Relaxed structures: HfTiCu3

In HfTiCu3, one Hf atom in 8 was replaced by Sc, Zr or Ta. All runs used one cell of 40 atoms, in which the atoms and the lattice relaxed.

HfTiCu3 (P4/nmm), relaxed in PBEsol:
{"group": "P4/nmm", "origin": 2, "cell": {"a": 3.171, "c": 14.219}, "sites": [["Cu", "2c", 0.25, 0.25, 0.3443], ["Cu", "2c", 0.25, 0.25, 0.7419], ["Cu", "2c", 0.25, 0.25, 0.9588], ["Hf", "2c", 0.25, 0.25, 0.1509], ["Ti", "2c", 0.25, 0.25, 0.5579]]}

Sc substituting for Hf in HfTiCu3 (P4/nmm), 1 in 8, relaxed in r2SCAN:
{"group": "I4mm", "cell": {"a": 6.401, "c": 28.436}, "sites": [["Cu", "2a", 0, 0, 0.1717], ["Cu", "2a", 0, 0, 0.3717], ["Cu", "2a", 0, 0, 0.479], ["Cu", "2a", 0, 0, 0.6719], ["Cu", "2a", 0, 0, 0.8715], ["Cu", "2a", 0, 0, 0.9793], ["Cu", "4b", 0, 0.5, 0.1716], ["Cu", "4b", 0, 0.5, 0.3717], ["Cu", "4b", 0, 0.5, 0.4794], ["Cu", "8c", 0.2492, 0.2492, 0.6279], ["Cu", "8c", 0.2493, 0.2493, 0.5214], ["Cu", "8c", 0.2499, 0.2499, 0.8282], ["Hf", "2a", 0, 0, 0.5753], ["Hf", "4b", 0, 0.5, 0.0754], ["Hf", "8c", 0.2497, 0.2497, 0.9249], ["Sc", "2a", 0, 0, 0.0752], ["Ti", "2a", 0, 0, 0.2794], ["Ti", "2a", 0, 0, 0.779], ["Ti", "4b", 0, 0.5, 0.2792], ["Ti", "8c", 0.2495, 0.2495, 0.2206]]}

Sc substituting for Hf in HfTiCu3 (P4/nmm), 1 in 8, relaxed in PBEsol:
{"group": "I4mm", "cell": {"a": 6.356, "c": 28.325}, "sites": [["Cu", "2a", 0, 0, 0.1721], ["Cu", "2a", 0, 0, 0.3713], ["Cu", "2a", 0, 0, 0.4792], ["Cu", "2a", 0, 0, 0.6722], ["Cu", "2a", 0, 0, 0.8711], ["Cu", "2a", 0, 0, 0.9794], ["Cu", "4b", 0, 0.5, 0.1719], ["Cu", "4b", 0, 0.5, 0.3712], ["Cu", "4b", 0, 0.5, 0.4795], ["Cu", "8c", 0.2497, 0.2497, 0.5213], ["Cu", "8c", 0.2498, 0.2498, 0.6283], ["Cu", "8c", 0.2499, 0.2499, 0.8278], ["Hf", "2a", 0, 0, 0.5754], ["Hf", "4b", 0, 0.5, 0.0755], ["Hf", "8c", 0.2497, 0.2497, 0.9248], ["Sc", "2a", 0, 0, 0.0753], ["Ti", "2a", 0, 0, 0.2791], ["Ti", "2a", 0, 0, 0.7788], ["Ti", "4b", 0, 0.5, 0.2789], ["Ti", "8c", 0.2496, 0.2496, 0.2208]]}

Zr substituting for Hf in HfTiCu3 (P4/nmm), 1 in 8, relaxed in r2SCAN:
{"group": "I4mm", "cell": {"a": 6.391, "c": 28.581}, "sites": [["Cu", "2a", 0, 0, 0.1722], ["Cu", "2a", 0, 0, 0.3714], ["Cu", "2a", 0, 0, 0.4786], ["Cu", "2a", 0, 0, 0.6724], ["Cu", "2a", 0, 0, 0.8713], ["Cu", "2a", 0, 0, 0.9789], ["Cu", "4b", 0, 0.5, 0.1719], ["Cu", "4b", 0, 0.5, 0.3713], ["Cu", "4b", 0, 0.5, 0.4792], ["Cu", "8c", 0.2476, 0.2476, 0.6291], ["Cu", "8c", 0.2478, 0.2478, 0.5202], ["Cu", "8c", 0.25, 0.25, 0.3282], ["Hf", "2a", 0, 0, 0.5753], ["Hf", "4b", 0, 0.5, 0.0753], ["Hf", "8c", 0.2499, 0.2499, 0.9245], ["Ti", "2a", 0, 0, 0.2793], ["Ti", "2a", 0, 0, 0.7793], ["Ti", "4b", 0, 0.5, 0.2793], ["Ti", "8c", 0.2499, 0.2499, 0.2209], ["Zr", "2a", 0, 0, 0.0753]]}

Zr substituting for Hf in HfTiCu3 (P4/nmm), 1 in 8, relaxed in PBEsol:
{"group": "I4mm", "cell": {"a": 6.344, "c": 28.476}, "sites": [["Cu", "2a", 0, 0, 0.1724], ["Cu", "2a", 0, 0, 0.3709], ["Cu", "2a", 0, 0, 0.4788], ["Cu", "2a", 0, 0, 0.6727], ["Cu", "2a", 0, 0, 0.8708], ["Cu", "2a", 0, 0, 0.9792], ["Cu", "4b", 0, 0.5, 0.1723], ["Cu", "4b", 0, 0.5, 0.3709], ["Cu", "4b", 0, 0.5, 0.4793], ["Cu", "8c", 0.2481, 0.2481, 0.6295], ["Cu", "8c", 0.2482, 0.2482, 0.5202], ["Cu", "8c", 0.25, 0.25, 0.3278], ["Hf", "2a", 0, 0, 0.5755], ["Hf", "4b", 0, 0.5, 0.0754], ["Hf", "8c", 0.2499, 0.2499, 0.9244], ["Ti", "2a", 0, 0, 0.2791], ["Ti", "2a", 0, 0, 0.779], ["Ti", "4b", 0, 0.5, 0.279], ["Ti", "8c", 0.2499, 0.2499, 0.2212], ["Zr", "2a", 0, 0, 0.0754]]}

Ta substituting for Hf in HfTiCu3 (P4/nmm), 1 in 8, relaxed in r2SCAN:
{"group": "I4mm", "cell": {"a": 6.365, "c": 28.564}, "sites": [["Cu", "2a", 0, 0, 0.1706], ["Cu", "2a", 0, 0, 0.3713], ["Cu", "2a", 0, 0, 0.4802], ["Cu", "2a", 0, 0, 0.6712], ["Cu", "2a", 0, 0, 0.8712], ["Cu", "2a", 0, 0, 0.9807], ["Cu", "4b", 0, 0.5, 0.1717], ["Cu", "4b", 0, 0.5, 0.3712], ["Cu", "4b", 0, 0.5, 0.4795], ["Cu", "8c", 0.2473, 0.2473, 0.1282], ["Cu", "8c", 0.2478, 0.2478, 0.0213], ["Cu", "8c", 0.2499, 0.2499, 0.3282], ["Hf", "2a", 0, 0, 0.5756], ["Hf", "4b", 0, 0.5, 0.0753], ["Hf", "8c", 0.25, 0.25, 0.4249], ["Ta", "2a", 0, 0, 0.0754], ["Ti", "2a", 0, 0, 0.2788], ["Ti", "2a", 0, 0, 0.779], ["Ti", "4b", 0, 0.5, 0.279], ["Ti", "8c", 0.2498, 0.2498, 0.7206]]}

Ta substituting for Hf in HfTiCu3 (P4/nmm), 1 in 8, relaxed in PBEsol:
{"group": "I4mm", "cell": {"a": 6.322, "c": 28.449}, "sites": [["Cu", "2a", 0, 0, 0.1711], ["Cu", "2a", 0, 0, 0.3709], ["Cu", "2a", 0, 0, 0.4803], ["Cu", "2a", 0, 0, 0.6715], ["Cu", "2a", 0, 0, 0.8708], ["Cu", "2a", 0, 0, 0.9807], ["Cu", "4b", 0, 0.5, 0.172], ["Cu", "4b", 0, 0.5, 0.3708], ["Cu", "4b", 0, 0.5, 0.4796], ["Cu", "8c", 0.2471, 0.2471, 0.1286], ["Cu", "8c", 0.2476, 0.2476, 0.0212], ["Cu", "8c", 0.2499, 0.2499, 0.3278], ["Hf", "2a", 0, 0, 0.5757], ["Hf", "4b", 0, 0.5, 0.0755], ["Hf", "8c", 0.25, 0.25, 0.9248], ["Ta", "2a", 0, 0, 0.0756], ["Ti", "2a", 0, 0, 0.2786], ["Ti", "2a", 0, 0, 0.7787], ["Ti", "4b", 0, 0.5, 0.2787], ["Ti", "8c", 0.2499, 0.2499, 0.7208]]}
